Relaxed crystal structures

SrNi12B6 (R-3m), relaxed in PBE:
{"group": "R-3m", "cell": {"a": 9.599, "c": 7.439}, "sites": [["Sr", "3a", 0, 0, 0], ["Ni", "18g", 0.3684, 0, 0.5], ["Ni", "18h", 0.0909, 0.9091, 0.3698], ["B", "18h", 0.1415, 0.8585, 0.625]]}

LaNi12B6 (R-3m), relaxed in PBE:
{"group": "R-3m", "cell": {"a": 9.586, "c": 7.425}, "sites": [["La", "3a", 0, 0, 0], ["Ni", "18g", 0.3683, 0, 0.5], ["Ni", "18h", 0.0902, 0.9098, 0.3682], ["B", "18h", 0.1424, 0.8576, 0.625]]}

SrNi12Si6 (R-3m), relaxed in PBE:
{"group": "R-3m", "cell": {"a": 10.483, "c": 7.882}, "sites": [["Sr", "3a", 0, 0, 0], ["Ni", "18g", 0.3737, 0, 0.5], ["Ni", "18h", 0.0917, 0.9083, 0.3499], ["Si", "18h", 0.1462, 0.8538, 0.6072]]}

YNi12B6 (R-3m), relaxed in PBE:
{"group": "R-3m", "cell": {"a": 9.505, "c": 7.38}, "sites": [["Y", "3a", 0, 0, 0], ["Ni", "18g", 0.3697, 0, 0.5], ["Ni", "18h", 0.0888, 0.9112, 0.3646], ["B", "18h", 0.1449, 0.8551, 0.6195]]}

ZrNi12B6 (R-3m), relaxed in PBE:
{"group": "R-3m", "cell": {"a": 9.438, "c": 7.308}, "sites": [["Zr", "3a", 0, 0, 0], ["Ni", "18g", 0.3711, 0, 0.5], ["Ni", "18h", 0.0875, 0.9125, 0.36], ["B", "18h", 0.1482, 0.8518, 0.6144]]}

Ni12B6Sb (R-3m), relaxed in PBE:
{"group": "R-3m", "cell": {"a": 9.593, "c": 7.284}, "sites": [["Sb", "3a", 0, 0, 0], ["Ni", "18g", 0.3698, 0, 0.5], ["Ni", "18h", 0.0888, 0.9112, 0.3618], ["B", "18h", 0.1431, 0.8569, 0.6152]]}

Ni12GeSi6 (R-3m), relaxed in PBE:
{"group": "R-3m", "cell": {"a": 10.617, "c": 7.334}, "sites": [["Ge", "3a", 0, 0, 0], ["Ni", "18g", 0.3762, 0, 0.5], ["Ni", "18h", 0.0826, 0.9174, 0.3208], ["Si", "18h", 0.1459, 0.8541, 0.5889]]}

Ni12Si7 (R-3m), relaxed in PBE:
{"group": "R-3m", "cell": {"a": 10.675, "c": 7.167}, "sites": [["Si", "3a", 0, 0, 0], ["Ni", "18g", 0.3759, 0, 0.5], ["Ni", "18h", 0.0798, 0.9202, 0.3061], ["Si", "18h", 0.1439, 0.8561, 0.5847]]}

Ni12GaSi6 (R-3m), relaxed in PBE:
{"group": "R-3m", "cell": {"a": 10.635, "c": 7.317}, "sites": [["Ga", "3a", 0, 0, 0], ["Ni", "18g", 0.3764, 0, 0.5], ["Ni", "18h", 0.0814, 0.9186, 0.3211], ["Si", "18h", 0.1456, 0.8544, 0.588]]}

YNi12Si6 (R-3m), relaxed in PBE:
{"group": "R-3m", "cell": {"a": 10.384, "c": 7.771}, "sites": [["Y", "3a", 0, 0, 0], ["Ni", "18g", 0.3785, 0, 0.5], ["Ni", "18h", 0.0878, 0.9122, 0.3377], ["Si", "18h", 0.1483, 0.8517, 0.5968]]}

BaNi12B6 (R-3m), relaxed in PBE:
{"group": "R-3m", "cell": {"a": 9.698, "c": 7.456}, "sites": [["Ba", "3a", 0, 0, 0], ["Ni", "18g", 0.3674, 0, 0.5], ["Ni", "18h", 0.0924, 0.9076, 0.3728], ["B", "18h", 0.1391, 0.8609, 0.6296]]}

NaNi12B6 (R-3m), relaxed in PBE:
{"group": "R-3m", "cell": {"a": 9.539, "c": 7.356}, "sites": [["Na", "3a", 0, 0, 0], ["Ni", "18g", 0.3693, 0, 0.5], ["Ni", "18h", 0.0898, 0.9102, 0.3659], ["B", "18h", 0.143, 0.857, 0.6194]]}
